Relaxed structures from a DFT study of these cases:
- HfCl4 adsorbed on a full inhibitor layer of pivalic acid (bound by tBuCOOH + NH2* → C5H9O2* + NH3; 3.4 per nm²) on amorphous Si3N4 with 4.3 NH2 and 4.3 NH per nm²
- the reaction N-H* + HfCl4 → N-HfCl3* + HCl at a full inhibitor layer of pivalic acid (bound by tBuCOOH + NH2* → C5H9O2* + NH3; 3.4 per nm²) on amorphous Si3N4 with 4.3 NH2 and 4.3 NH per nm²
- the reaction [C5H9O2]* + HfCl4 → Cl* + [C5H9O2]HfCl3 at a full inhibitor layer of pivalic acid (bound by tBuCOOH + NH2* → C5H9O2* + NH3; 3.4 per nm²) on amorphous Si3N4 with 4.3 NH2 and 4.3 NH per nm²
- HfCl4 adsorbed on a full inhibitor layer of pivalic acid (bound by tBuCOOH + NH2* → C5H9O2* + NH3; 3.4 per nm²), less one molecule per cell, on amorphous Si3N4 with 4.3 NH2 and 4.3 NH per nm²
- the reaction N-H* + HfCl4 → N-HfCl3* + HCl at a full inhibitor layer of pivalic acid (bound by tBuCOOH + NH2* → C5H9O2* + NH3; 3.4 per nm²), less one molecule per cell, on amorphous Si3N4 with 4.3 NH2 and 4.3 NH per nm²
- the reaction [C5H9O2]* + HfCl4 → Cl* + [C5H9O2]HfCl3 at a full inhibitor layer of pivalic acid (bound by tBuCOOH + NH2* → C5H9O2* + NH3; 3.4 per nm²), less one molecule per cell, on amorphous Si3N4 with 4.3 NH2 and 4.3 NH per nm²

They can include metastable forms and reference structures, such as a clean host or a free molecule. Learned potentials proposed many of the starting structures, and made any amorphous part.

A slab (C15Cl4H49HfN43O6Si31), relaxed in r2SCAN+rVV10 with the first 39 atoms held:
149
Lattice="10.7284 0 0 0.5929 10.8538 0 0 0 27.5" pbc="T T F"
H 2.188 4.547 6
H 5.754 2.33 6.18
H 10.494 4.261 6.169
H 3.997 7.335 6.398
H 6.981 8.052 6.417
H 3.483 2.948 6.589
H 6.258 10.457 6.727
H 5.228 4.859 6.786
Si 1.007 4.577 6.898
H 1.956 8.568 7.009
H 10.335 1.802 7.178
N 3.734 6.919 7.282
Si 5.192 1.868 7.478
N 3.711 2.662 7.536
N 8.811 6.255 7.483
H 2.967 10.382 7.474
N 5.474 0.144 7.553
H 8.732 0.884 7.605
H 11.187 8.916 7.608
N 0.959 6.191 7.706
Si 7.428 7.49 7.714
N 8.138 0.096 7.828
Si 4.791 5.75 7.882
Si 2.231 7.385 7.867
N 10.335 8.554 8.019
N 1.193 3.546 8.275
Si 10.277 6.88 8.401
N 3.258 10.443 8.433
Si 10.619 2.415 8.501
N 6.178 6.616 8.522
Si 6.697 0.455 8.707
N 6.376 2.136 8.839
Si 2.889 3.427 8.774
Si 9.291 9.658 8.783
Si 8.696 4.95 8.914
N 7.897 8.588 8.904
N 9.094 3.269 8.985
N 3.942 4.813 9.137
N 2.371 7.853 9.543
N 0.551 1.135 9.543
Si 2.272 0.806 9.611
Si 3.475 9.262 9.64
Si 7.495 3.033 9.838
N 9.8 5.964 9.784
N 7.273 4.741 9.886
N 3.074 2.279 10.016
N 4.981 8.66 10.006
Si 6.642 8.919 10.037
Si 6.418 6.194 10.209
N 7.11 10.533 10.332
N 9.66 10.508 10.305
Si 3.912 5.088 10.831
N 3.41 10.578 10.827
Si 10.533 0.264 10.869
Si 1.971 7.078 11.106
N 7.021 7.582 11.099
N 4.987 6.293 11.178
N 2.302 5.352 11.34
Si 10.05 5.78 11.449
N 7.79 2.491 11.46
Si 8.427 10.346 11.498
Si 3.674 2.454 11.641
Si 4.722 7.926 11.607
N 1.01 9.726 11.637
N 4.627 3.815 11.665
N 11.113 7.1 11.723
N 10.54 4.136 11.803
N 3.053 8.001 12.113
N 4.77 1.263 12.19
N 10.478 1.388 12.213
Si 4.461 10.688 12.206
Si 9.416 2.813 12.268
N 8.956 8.867 12.332
Si 1.432 4.255 12.396
Si 10.639 8.613 12.41
N 8.769 6.06 12.538
Si 7.931 7.519 12.525
Si 6.48 1.789 12.576
N 2.211 2.695 12.612
H 4.916 4.133 12.588
N 5.324 9.255 12.559
N 7.42 0.398 12.869
Si 2.173 9.312 12.885
Si 1.249 1.364 13.112
H 8.531 5.283 13.149
N 3.016 10.832 13.38
H 5.626 9.16 13.522
H 7.953 10.726 13.73
N 6.276 2.769 13.944
N 9.035 3.31 13.858
O 6.173 5.666 13.894
N 0.832 8.84 13.86
H 6.491 3.758 13.95
O 1.196 4.822 13.984
O 7.185 7.639 14.042
H 8.37 2.801 14.429
H 9.816 3.666 14.391
H 5.466 2.586 14.524
O 3.338 5.009 14.615
C 6.661 6.52 14.601
H 0.895 8.19 14.624
C 2.171 5.032 14.913
Cl 0.617 1.361 15.112
Cl 3.56 8.423 15.201
Cl 5.966 10.706 15.276
H 10.842 6.626 15.454
H 8.868 5.6 15.624
Hf 3.592 10.831 15.688
C 6.881 6.368 16.097
H 8.83 7.321 16.057
H 10.564 4.071 16.165
H 6.847 4.192 16.156
H 5.251 4.937 16.214
H 1.486 7.488 16.215
Cl 3.529 2.215 16.341
C 1.624 5.327 16.322
C 8.401 6.343 16.274
C 0.82 6.629 16.282
H 6.674 8.493 16.548
C 6.282 5.038 16.551
C 0.694 4.214 16.818
H 1.222 3.27 16.923
H 5.245 7.542 16.939
C 6.331 7.53 16.924
H 3.449 6.284 16.992
H 10.979 6.723 17.207
O 2.154 10.461 17.232
C 2.768 5.499 17.316
H 8.633 6.08 17.309
H 3.332 4.579 17.451
H 6.309 4.984 17.641
O 4.246 10.113 17.683
H 0.312 4.506 17.8
H 6.687 7.415 17.951
C 3.049 10.094 18.08
H 2.344 5.786 18.283
H 1.133 8.297 18.944
H 11.268 9.946 19.16
H 3.607 7.757 19.425
C 1.241 9.205 19.541
C 2.678 9.722 19.491
H 1.534 0.937 19.926
C 3.662 8.675 20.016
H 4.687 9.043 19.974
C 2.212 0.17 20.305
H 3.232 0.555 20.267
H 0.976 8.97 20.574
H 3.416 8.433 21.052
H 2.548 10.819 21.347

A slab (C10ClH40N43O4Si31), relaxed in r2SCAN+rVV10 with the first 39 atoms held:
129
Lattice="10.7284 0 0 0.5929 10.8538 0 0 0 27.5" pbc="T T F"
H 2.188 4.547 6
H 5.754 2.33 6.18
H 10.494 4.261 6.169
H 3.997 7.335 6.398
H 6.981 8.052 6.417
H 3.483 2.948 6.589
H 6.258 10.457 6.727
H 5.228 4.859 6.786
Si 1.007 4.577 6.898
H 1.956 8.568 7.009
H 10.335 1.802 7.178
N 3.734 6.919 7.282
Si 5.192 1.868 7.478
N 3.711 2.662 7.536
N 8.811 6.255 7.483
H 2.967 10.382 7.474
N 5.474 0.144 7.553
H 8.732 0.884 7.605
H 11.187 8.916 7.608
N 0.959 6.191 7.706
Si 7.428 7.49 7.714
N 8.138 0.096 7.828
Si 4.791 5.75 7.882
Si 2.231 7.385 7.867
N 10.335 8.554 8.019
N 1.193 3.546 8.275
Si 10.277 6.88 8.401
N 3.258 10.443 8.433
Si 10.619 2.415 8.501
N 6.178 6.616 8.522
Si 6.697 0.455 8.707
N 6.376 2.136 8.839
Si 2.889 3.427 8.774
Si 9.291 9.658 8.783
Si 8.696 4.95 8.914
N 7.897 8.588 8.904
N 9.094 3.269 8.985
N 3.942 4.813 9.137
N 2.371 7.853 9.543
Si 2.263 0.796 9.614
N 0.543 1.146 9.565
Si 3.482 9.262 9.634
Si 7.496 3.027 9.846
N 9.797 5.961 9.791
N 7.275 4.74 9.895
N 3.086 2.258 9.99
N 4.977 8.636 10.024
Si 6.637 8.918 10.035
Si 6.417 6.194 10.213
N 7.097 10.531 10.339
N 9.642 10.539 10.31
Si 3.93 5.084 10.824
N 3.422 10.562 10.808
Si 10.523 0.275 10.897
Si 1.963 7.067 11.103
N 7.033 7.584 11.085
N 5.007 6.283 11.24
N 2.302 5.338 11.277
N 7.793 2.46 11.465
Si 10.031 5.759 11.461
Si 8.418 10.358 11.503
Si 3.676 2.439 11.609
N 4.664 3.779 11.586
Si 4.697 7.934 11.63
N 0.965 9.687 11.599
N 11.106 7.065 11.737
N 10.524 4.123 11.835
N 4.742 1.257 12.241
N 3.028 7.986 12.151
N 10.489 1.362 12.281
Si 9.421 2.774 12.3
Si 1.452 4.225 12.318
N 8.952 8.87 12.336
Si 4.378 10.701 12.258
Si 10.629 8.582 12.405
N 2.214 2.683 12.544
H 4.981 4.067 12.507
Si 7.929 7.516 12.504
Si 6.451 1.79 12.58
N 8.744 6.05 12.555
N 5.269 9.268 12.607
Si 2.128 9.356 12.84
N 7.39 0.396 12.895
Si 1.288 1.377 13.204
H 8.498 5.316 13.215
N 2.937 10.818 13.313
H 5.545 9.129 13.57
H 7.914 10.699 13.738
N 6.2 2.805 13.92
N 9.001 3.27 13.888
O 1.396 4.897 13.885
O 7.073 7.685 13.934
N 0.835 8.807 13.861
H 6.776 3.607 14.131
O 3.617 4.796 14.182
H 5.267 2.912 14.288
H 9.78 3.665 14.399
H 8.516 2.617 14.489
C 2.509 5.023 14.619
H 0.912 8.109 14.584
O 7.028 5.72 15.025
C 7.058 6.924 15.053
Cl 0.826 1.785 15.184
H 2.654 7.599 15.503
H 8.88 8.835 15.538
H 6.528 9.691 15.467
H 11.045 6.339 15.684
H 4.1 6.669 15.901
C 2.293 5.504 16.048
H 5.163 8.694 16.002
C 3.056 6.831 16.168
C 6.192 8.983 16.227
C 7.127 7.772 16.318
H 0.296 4.718 16.37
C 0.819 5.677 16.392
C 8.581 8.267 16.422
H 9.268 7.429 16.547
H 4.001 4.356 16.742
H 2.454 3.509 16.917
C 2.946 4.481 16.988
H 3.002 7.205 17.193
H 6.188 9.508 17.184
H 8.677 8.919 17.293
H 0.718 6.099 17.394
H 5.755 6.553 17.485
C 6.785 6.91 17.53
H 7.437 6.039 17.583
H 2.865 4.835 18.018
H 6.907 7.497 18.442

A molecule (C5Cl3H9HfO2), relaxed in r2SCAN+rVV10:
20
C5Cl3H9HfO2
C -0.075 -0.196 1.966
C -0.48 -0.529 0.522
C -1.937 -0.097 0.28
C -0.299 -2.015 0.233
C 0.381 0.292 -0.395
O 1.103 -0.211 -1.31
O 0.413 1.578 -0.287
H -0.196 0.866 2.174
H 0.963 -0.474 2.159
H -0.71 -0.761 2.649
H -2.069 0.965 0.479
H -2.245 -0.305 -0.746
H -2.585 -0.663 0.95
H 0.734 -2.326 0.385
H -0.936 -2.591 0.906
H -0.575 -2.256 -0.794
Hf 1.769 1.792 -1.901
Cl 1.735 4.098 -1.558
Cl 1 1.569 -4.072
Cl 4.008 1.264 -1.639
